Relaxed structures from a DFT study of the ligand transfer F* + AlCl(CH3)2 → CH3* + AlFCl(CH3), which hands CH3 to a top Zn atom (originally bonded to 5 F) on ZnF2(110)

They can include metastable forms and reference structures, such as a clean host or a free molecule. Learned potentials proposed many of the starting structures, and made any amorphous part.

A slab (AlC2ClF96H6Zn48), relaxed in r2SCAN+rVV10 with the first 40 atoms held:
154
Lattice="13.2354 0 0 6.6177 12.4841 0 0 0 25" pbc="T T F"
F 0.038 0 6
F 6.654 0 6
F 6.655 3.121 6
F 13.273 3.121 6
F 6.655 6.242 6
F 13.272 6.242 6
F 6.656 9.364 6
F 13.272 9.363 6
F 4.474 1.561 6.997
F 11.092 1.561 6.997
F 4.474 4.682 6.997
F 11.091 4.682 6.997
F 4.474 7.803 6.997
F 11.091 7.803 6.997
F 11.091 10.924 6.997
F 17.709 10.924 6.997
Zn 6.56 1.561 7.133
Zn 13.178 1.561 7.133
Zn 6.56 4.682 7.133
Zn 13.178 4.682 7.133
Zn 6.56 7.803 7.133
Zn 13.178 7.803 7.133
Zn 6.56 10.924 7.133
Zn 13.178 10.924 7.133
F 2.024 1.561 7.246
F 8.642 1.561 7.245
F 8.642 4.682 7.246
F 15.259 4.682 7.246
F 8.642 7.803 7.246
F 15.259 7.803 7.245
F 8.642 10.924 7.246
F 15.259 10.924 7.246
Zn 3.267 0 7.311
Zn 9.885 0 7.311
Zn 3.267 3.121 7.311
Zn 9.884 3.121 7.311
Zn 9.884 6.242 7.311
Zn 16.502 6.242 7.311
Zn 9.884 9.363 7.311
Zn 16.502 9.363 7.311
F 13.078 0.002 8.554
F 6.464 3.125 8.558
F 13.084 3.132 8.554
F 6.463 6.243 8.561
F 13.082 6.243 8.561
F 6.464 9.361 8.559
F 13.083 9.354 8.553
F 13.077 12.483 8.553
F 3.404 0.003 9.26
F 3.381 3.123 9.267
F 10.027 3.159 9.268
F 3.381 6.243 9.266
F 10.02 6.242 9.291
F 10.026 9.327 9.268
F 16.616 9.362 9.267
F 16.64 12.481 9.259
F 1.324 1.552 10.424
F 7.935 1.562 10.426
F 7.935 10.923 10.428
F 14.559 10.933 10.424
Zn 9.925 1.566 10.525
Zn 13.232 3.11 10.533
F 7.938 4.69 10.476
F 14.546 4.697 10.48
F 7.937 7.796 10.475
F 14.546 7.788 10.48
Zn 13.231 9.376 10.533
Zn 9.925 10.919 10.528
Zn 6.615 0.008 10.556
Zn 3.307 1.56 10.566
Zn 6.618 3.125 10.558
Zn 3.305 4.681 10.558
Zn 9.925 4.709 10.634
Zn 6.608 6.243 10.561
Zn 13.223 6.243 10.559
Zn 9.925 7.777 10.631
Zn 16.54 7.804 10.559
Zn 6.618 9.361 10.558
Zn 16.542 10.924 10.566
Zn 6.615 12.478 10.556
F 5.289 1.563 10.661
F 11.916 1.553 10.652
F 5.285 4.677 10.653
F 11.929 4.69 10.712
F 5.285 7.809 10.654
F 11.929 7.796 10.712
F 11.915 10.932 10.652
F 18.525 10.922 10.663
F 9.835 0.006 11.845
F 9.845 3.086 11.831
F 9.847 9.397 11.834
F 9.836 12.479 11.847
F 3.208 3.128 11.864
F 16.46 6.243 11.859
F 16.442 9.357 11.864
F 9.875 6.245 11.958
F 13.423 3.064 12.52
F 13.417 9.42 12.52
F 6.762 0.01 12.558
F 6.717 3.105 12.553
F 6.668 6.244 12.556
F 13.397 6.244 12.648
F 6.721 9.379 12.555
F 6.764 12.476 12.558
Zn 3.359 0.003 13.8
Zn 3.33 3.124 13.818
Zn 9.972 3.107 13.788
F 11.267 4.621 13.773
Zn 3.369 6.243 13.806
F 11.266 7.863 13.793
Zn 9.972 9.377 13.79
Zn 16.569 9.361 13.818
Zn 16.593 12.483 13.797
F 4.586 1.565 13.884
F 11.223 1.554 13.891
F 8.73 4.615 13.947
Zn 13.282 4.617 13.871
F 4.566 4.671 13.933
F 4.568 7.815 13.933
Zn 13.284 7.869 13.871
F 11.224 10.93 13.896
F 17.823 10.921 13.883
Zn 13.296 1.527 13.986
Zn 6.673 1.575 13.993
Zn 6.681 4.68 13.981
Zn 9.973 6.241 14.018
Zn 6.682 7.806 13.983
F 8.734 7.868 13.962
Zn 6.673 10.911 13.993
Zn 13.297 10.959 13.985
F 8.761 1.544 14.107
F 2.14 1.563 14.122
F 15.333 4.715 14.115
F 15.335 7.769 14.114
F 8.761 10.942 14.106
F 15.377 10.923 14.117
F 6.586 0.017 15.132
F 6.58 3.129 15.127
F 13.251 3.128 15.081
F 6.621 6.242 15.112
F 6.579 9.358 15.128
F 13.265 9.36 15.079
F 19.821 12.469 15.133
F 13.086 6.245 15.263
Cl 10.148 6.195 16.314
Al 12.366 6.246 16.938
H 12.263 8.811 17.214
H 12.357 3.686 17.282
C 12.767 4.555 17.798
C 12.664 7.968 17.776
H 13.844 4.387 17.889
H 13.726 8.175 17.939
H 12.363 4.559 18.815
H 12.188 7.971 18.762

A slab (AlC2ClF96H6Zn48), relaxed in r2SCAN+rVV10 with the first 40 atoms held:
154
Lattice="13.2354 0 0 6.6177 12.4841 0 0 0 25" pbc="T T F"
F 0.038 0 6
F 6.654 0 6
F 6.655 3.121 6
F 13.273 3.121 6
F 6.655 6.242 6
F 13.272 6.242 6
F 6.656 9.364 6
F 13.272 9.363 6
F 4.474 1.561 6.997
F 11.092 1.561 6.997
F 4.474 4.682 6.997
F 11.091 4.682 6.997
F 4.474 7.803 6.997
F 11.091 7.803 6.997
F 11.091 10.924 6.997
F 17.709 10.924 6.997
Zn 6.56 1.561 7.133
Zn 13.178 1.561 7.133
Zn 6.56 4.682 7.133
Zn 13.178 4.682 7.133
Zn 6.56 7.803 7.133
Zn 13.178 7.803 7.133
Zn 6.56 10.924 7.133
Zn 13.178 10.924 7.133
F 2.024 1.561 7.246
F 8.642 1.561 7.245
F 8.642 4.682 7.246
F 15.259 4.682 7.246
F 8.642 7.803 7.246
F 15.259 7.803 7.245
F 8.642 10.924 7.246
F 15.259 10.924 7.246
Zn 3.267 0 7.311
Zn 9.885 0 7.311
Zn 3.267 3.121 7.311
Zn 9.884 3.121 7.311
Zn 9.884 6.242 7.311
Zn 16.502 6.242 7.311
Zn 9.884 9.363 7.311
Zn 16.502 9.363 7.311
F 6.464 0.012 8.553
F 13.082 0.002 8.558
F 6.468 3.121 8.563
F 13.084 3.122 8.56
F 6.464 6.23 8.554
F 13.082 6.241 8.557
F 6.466 9.363 8.554
F 13.083 9.364 8.554
F 3.411 0.002 9.267
F 9.997 0.036 9.268
F 3.413 3.121 9.266
F 9.982 3.122 9.291
F 3.411 6.241 9.267
F 9.997 6.205 9.268
F 10.018 9.369 9.259
F 16.635 9.358 9.26
F 1.327 1.559 10.44
F 14.563 4.684 10.44
F 7.933 7.812 10.421
F 14.562 7.794 10.443
F 7.944 10.933 10.443
F 14.552 10.915 10.42
F 7.921 1.577 10.523
F 7.92 4.666 10.525
Zn 6.613 6.256 10.534
Zn 9.927 7.801 10.525
Zn 16.545 10.926 10.527
Zn 13.232 12.471 10.532
Zn 13.229 0.004 10.558
Zn 3.307 1.561 10.558
Zn 9.923 1.585 10.631
Zn 6.604 3.121 10.562
Zn 13.233 3.121 10.562
Zn 3.307 4.683 10.557
Zn 9.923 4.657 10.634
Zn 13.228 6.238 10.557
F 5.291 7.817 10.648
Zn 16.543 7.801 10.567
Zn 6.62 9.372 10.559
Zn 13.237 9.355 10.557
Zn 9.925 10.927 10.568
F 11.909 10.911 10.649
F 5.299 1.566 10.688
F 11.914 1.563 10.674
F 5.299 4.676 10.687
F 11.914 4.678 10.674
F 11.915 7.804 10.654
F 18.533 10.924 10.654
F 9.834 6.284 11.828
F 9.832 9.361 11.845
F 16.45 9.366 11.846
F 16.45 12.445 11.83
F 3.253 0.012 11.868
F 3.239 3.122 11.859
F 16.49 6.231 11.868
F 9.859 3.119 11.954
F 13.424 3.12 12.549
F 6.694 6.309 12.525
F 13.32 12.419 12.523
F 13.394 6.252 12.553
F 6.765 9.375 12.561
F 13.383 9.353 12.56
F 6.774 12.475 12.554
F 6.643 3.12 12.652
Zn 3.374 0.007 13.825
F 11.216 1.504 13.797
Zn 3.294 3.122 13.81
F 11.218 4.74 13.789
Zn 3.373 6.236 13.824
Zn 9.975 6.261 13.785
Zn 9.951 9.368 13.799
Zn 16.569 9.359 13.801
Zn 16.593 12.466 13.787
Zn 6.67 1.494 13.875
F 8.683 1.479 13.919
Zn 6.671 4.746 13.877
F 8.681 4.763 13.9
F 4.591 7.803 13.9
F 11.209 7.827 13.886
F 11.208 10.922 13.892
F 17.826 10.899 13.887
F 4.611 1.61 13.971
Zn 13.264 1.555 13.977
Zn 9.978 3.122 14.007
F 4.613 4.635 13.975
Zn 13.263 4.688 13.976
Zn 6.669 7.832 13.994
Zn 13.291 7.793 13.993
Zn 6.673 10.934 13.995
Zn 13.287 10.892 13.99
F 2.143 1.541 14.11
F 15.379 4.701 14.108
F 8.746 7.809 14.116
F 15.379 7.793 14.108
F 8.761 10.935 14.111
F 15.363 10.918 14.118
F 6.531 0.007 15.082
F 13.212 0.005 15.127
F 13.208 3.122 15.098
F 6.549 6.232 15.089
F 13.218 6.238 15.125
F 13.217 9.35 15.136
F 6.599 9.376 15.137
F 6.868 3.116 15.274
Cl 9.883 3.153 16.3
Al 7.656 3.108 16.919
H 7.771 0.542 17.16
H 7.684 5.666 17.245
C 7.372 1.375 17.741
C 7.279 4.805 17.778
H 6.312 1.161 17.908
H 6.205 4.981 17.89
H 7.858 1.354 18.722
H 7.707 4.809 18.785

A slab (AlC2ClF96H6Zn48), relaxed in r2SCAN+rVV10 with the first 40 atoms held:
154
Lattice="13.2354 0 0 6.6177 12.4841 0 0 0 25" pbc="T T F"
F 0.038 0 6
F 6.654 0 6
F 6.655 3.121 6
F 13.273 3.121 6
F 6.655 6.242 6
F 13.272 6.242 6
F 6.656 9.364 6
F 13.272 9.363 6
F 4.474 1.561 6.997
F 11.092 1.561 6.997
F 4.474 4.682 6.997
F 11.091 4.682 6.997
F 4.474 7.803 6.997
F 11.091 7.803 6.997
F 11.091 10.924 6.997
F 17.709 10.924 6.997
Zn 6.56 1.561 7.133
Zn 13.178 1.561 7.133
Zn 6.56 4.682 7.133
Zn 13.178 4.682 7.133
Zn 6.56 7.803 7.133
Zn 13.178 7.803 7.133
Zn 6.56 10.924 7.133
Zn 13.178 10.924 7.133
F 2.024 1.561 7.246
F 8.642 1.561 7.245
F 8.642 4.682 7.246
F 15.259 4.682 7.246
F 8.642 7.803 7.246
F 15.259 7.803 7.245
F 8.642 10.924 7.246
F 15.259 10.924 7.246
Zn 3.267 0 7.311
Zn 9.885 0 7.311
Zn 3.267 3.121 7.311
Zn 9.884 3.121 7.311
Zn 9.884 6.242 7.311
Zn 16.502 6.242 7.311
Zn 9.884 9.363 7.311
Zn 16.502 9.363 7.311
F 13.08 6.258 8.539
F 13.082 9.349 8.541
F 13.075 0 8.554
F 6.464 3.122 8.556
F 13.078 3.129 8.55
F 6.462 6.245 8.56
F 6.465 9.359 8.56
F 13.077 12.476 8.555
F 10.013 0 9.261
F 3.397 3.119 9.261
F 10.013 3.159 9.265
F 3.359 6.25 9.268
F 10.03 6.277 9.301
F 10.029 9.316 9.294
F 16.592 9.358 9.269
F 10.024 12.461 9.26
F 1.315 1.554 10.416
F 7.932 1.562 10.417
F 14.557 4.671 10.411
F 7.926 10.921 10.448
F 14.553 10.932 10.423
Zn 3.304 1.561 10.537
Zn 9.919 1.566 10.528
Zn 13.232 3.1 10.547
F 7.93 4.695 10.468
Zn 13.22 6.212 10.491
F 7.936 7.795 10.512
F 14.535 7.806 10.538
Zn 13.221 9.395 10.499
Zn 6.61 0.019 10.557
Zn 6.62 3.129 10.559
Zn 3.306 4.678 10.554
F 5.281 4.675 10.641
Zn 9.921 4.718 10.619
Zn 6.608 6.244 10.562
F 5.278 7.804 10.638
Zn 16.539 7.804 10.561
Zn 6.616 9.359 10.559
Zn 9.917 10.899 10.575
Zn 16.54 10.927 10.559
F 18.515 10.925 10.642
Zn 19.845 12.478 10.557
F 5.291 1.57 10.664
F 11.905 1.556 10.654
F 11.927 4.666 10.665
Zn 9.927 7.785 10.725
F 11.922 10.932 10.667
F 11.961 7.807 10.754
F 3.207 0.031 11.816
F 9.812 3.085 11.822
F 3.201 3.131 11.861
F 16.468 6.239 11.862
F 9.843 9.409 11.911
F 16.463 9.364 11.867
F 16.432 12.477 11.859
F 9.899 6.2 11.965
F 13.426 3.067 12.55
F 13.477 6.102 12.512
F 13.475 9.507 12.541
F 0.083 0.014 12.556
F 6.799 0.04 12.561
F 6.734 3.11 12.559
F 6.609 6.219 12.56
F 6.632 9.381 12.552
Zn 13.362 7.794 13.489
F 11.334 7.847 13.577
F 11.283 4.586 13.737
F 11.266 10.995 13.713
Zn 3.357 0.028 13.769
Zn 3.312 3.134 13.814
Zn 9.959 3.1 13.769
Zn 3.388 6.233 13.808
F 8.721 7.783 13.816
Zn 16.602 9.357 13.815
Zn 16.533 12.467 13.812
F 11.191 1.545 13.896
F 4.587 1.578 13.899
Zn 13.267 4.623 13.933
Zn 9.921 9.391 13.943
F 17.776 10.94 13.945
Zn 13.27 1.548 14.004
Zn 6.659 1.556 14.008
F 8.761 4.614 14.024
F 4.567 4.656 13.955
Zn 6.705 4.669 13.979
F 4.566 7.799 14.012
Zn 6.709 7.795 13.975
F 15.324 7.789 14.009
Zn 6.664 10.932 13.982
Zn 13.241 10.946 13.964
F 8.715 11.033 13.964
F 8.736 1.525 14.135
F 2.125 1.59 14.125
Zn 10.063 6.268 14.098
F 15.322 4.74 14.15
F 15.301 10.847 14.17
F 6.591 3.114 15.134
F 13.217 3.141 15.142
F 6.662 6.23 15.122
F 13.004 6.446 15.057
F 12.988 8.965 15.127
F 6.624 9.363 15.104
F 13.2 12.439 15.144
F 19.794 12.483 15.137
Al 11.957 7.65 16.042
H 9.263 6.022 16.089
C 10.355 6.165 16.166
Cl 10.315 9.343 16.186
H 10.802 5.187 16.361
H 10.357 6.698 17.126
C 12.786 7.584 17.797
H 13.788 8.022 17.779
H 12.893 6.556 18.154
H 12.217 8.13 18.554

A slab (CF95H3Zn48), relaxed in r2SCAN+rVV10 with the first 40 atoms held:
147
Lattice="13.2354 0 0 6.6177 12.4841 0 0 0 25" pbc="T T F"
F 0.038 0 6
F 6.654 0 6
F 6.655 3.121 6
F 13.273 3.121 6
F 6.655 6.242 6
F 13.272 6.242 6
F 6.656 9.364 6
F 13.272 9.363 6
F 4.474 1.561 6.997
F 11.092 1.561 6.997
F 4.474 4.682 6.997
F 11.091 4.682 6.997
F 4.474 7.803 6.997
F 11.091 7.803 6.997
F 11.091 10.924 6.997
F 17.709 10.924 6.997
Zn 6.56 1.561 7.133
Zn 13.178 1.561 7.133
Zn 6.56 4.682 7.133
Zn 13.178 4.682 7.133
Zn 6.56 7.803 7.133
Zn 13.178 7.803 7.133
Zn 6.56 10.924 7.133
Zn 13.178 10.924 7.133
F 2.024 1.561 7.246
F 8.642 1.561 7.245
F 8.642 4.682 7.246
F 15.259 4.682 7.246
F 8.642 7.803 7.246
F 15.259 7.803 7.245
F 8.642 10.924 7.246
F 15.259 10.924 7.246
Zn 3.267 0 7.311
Zn 9.885 0 7.311
Zn 3.267 3.121 7.311
Zn 9.884 3.121 7.311
Zn 9.884 6.242 7.311
Zn 16.502 6.242 7.311
Zn 9.884 9.363 7.311
Zn 16.502 9.363 7.311
F 13.077 6.263 8.548
F 13.073 12.464 8.534
F 6.468 3.128 8.555
F 13.088 3.121 8.556
F 6.474 6.247 8.562
F 6.467 9.361 8.557
F 13.082 9.364 8.56
F 19.702 12.479 8.553
F 3.384 3.119 9.262
F 10.005 3.175 9.265
F 3.357 6.249 9.268
F 10.007 6.255 9.317
F 10.041 9.314 9.275
F 16.584 9.367 9.269
F 10.039 12.47 9.259
F 16.603 12.47 9.26
F 1.323 1.544 10.436
F 7.929 1.577 10.383
F 14.553 4.662 10.419
F 7.939 10.915 10.441
Zn 6.614 0.035 10.492
Zn 9.924 1.571 10.502
F 7.934 4.703 10.518
Zn 13.216 6.213 10.509
F 7.935 7.808 10.515
F 14.531 7.822 10.513
Zn 13.218 9.365 10.544
Zn 9.933 10.908 10.519
F 14.534 10.911 10.51
F 11.912 1.537 10.646
Zn 3.301 1.561 10.557
F 5.282 1.568 10.61
Zn 6.612 3.138 10.561
Zn 13.224 3.102 10.566
Zn 3.296 4.679 10.565
F 5.275 4.686 10.628
F 11.912 4.661 10.65
Zn 6.6 6.252 10.562
F 5.272 7.815 10.624
Zn 16.531 7.801 10.56
Zn 6.606 9.365 10.555
Zn 16.537 10.924 10.566
F 18.514 10.932 10.634
Zn 6.618 12.473 10.556
Zn 9.921 4.727 10.701
Zn 9.918 7.759 10.695
F 11.947 10.929 10.723
F 11.942 7.817 10.762
F 9.829 3.05 11.814
F 9.913 9.42 11.838
F 9.857 12.477 11.839
F 16.419 12.48 11.848
F 3.231 3.119 11.86
F 16.438 6.249 11.868
F 16.459 9.361 11.864
F 9.946 6.256 12.049
F 6.78 0.145 12.48
F 13.411 6.133 12.484
F 6.595 6.258 12.55
F 6.609 9.413 12.548
F 6.628 3.093 12.558
F 13.411 3.054 12.561
F 6.75 12.455 12.559
F 13.412 9.404 12.704
F 11.264 4.511 13.747
Zn 13.247 7.643 13.74
Zn 13.269 11.092 13.707
Zn 3.331 0.021 13.793
Zn 3.343 3.127 13.817
Zn 9.972 3.071 13.776
F 8.65 4.506 13.825
Zn 16.518 6.236 13.825
F 8.68 7.942 13.768
Zn 16.585 9.348 13.811
Zn 9.949 9.394 13.807
Zn 16.533 12.462 13.802
F 11.198 1.493 13.89
F 4.588 1.558 13.93
F 4.556 4.694 13.943
F 11.266 10.991 13.898
Zn 13.275 1.525 13.991
Zn 6.659 1.627 14.035
Zn 13.234 4.593 14.028
Zn 6.652 4.694 13.981
F 4.517 7.771 13.992
Zn 6.676 7.805 13.968
Zn 6.653 10.911 13.99
F 17.758 10.926 13.959
F 8.729 1.52 14.137
F 2.133 1.57 14.102
F 15.335 4.673 14.104
F 15.263 7.852 14.091
F 11.446 8.229 14.097
F 15.276 10.865 14.106
F 8.769 10.955 14.12
Zn 9.861 6.177 14.225
F 13.276 6.25 15.053
F 6.662 6.255 15.114
F 6.552 9.356 15.118
F 13.24 12.439 15.06
F 19.834 12.454 15.133
F 13.236 3.052 15.173
F 6.538 3.154 15.172
C 10.064 6.337 16.152
H 11.114 6.275 16.436
H 9.652 7.287 16.5
H 9.507 5.537 16.642
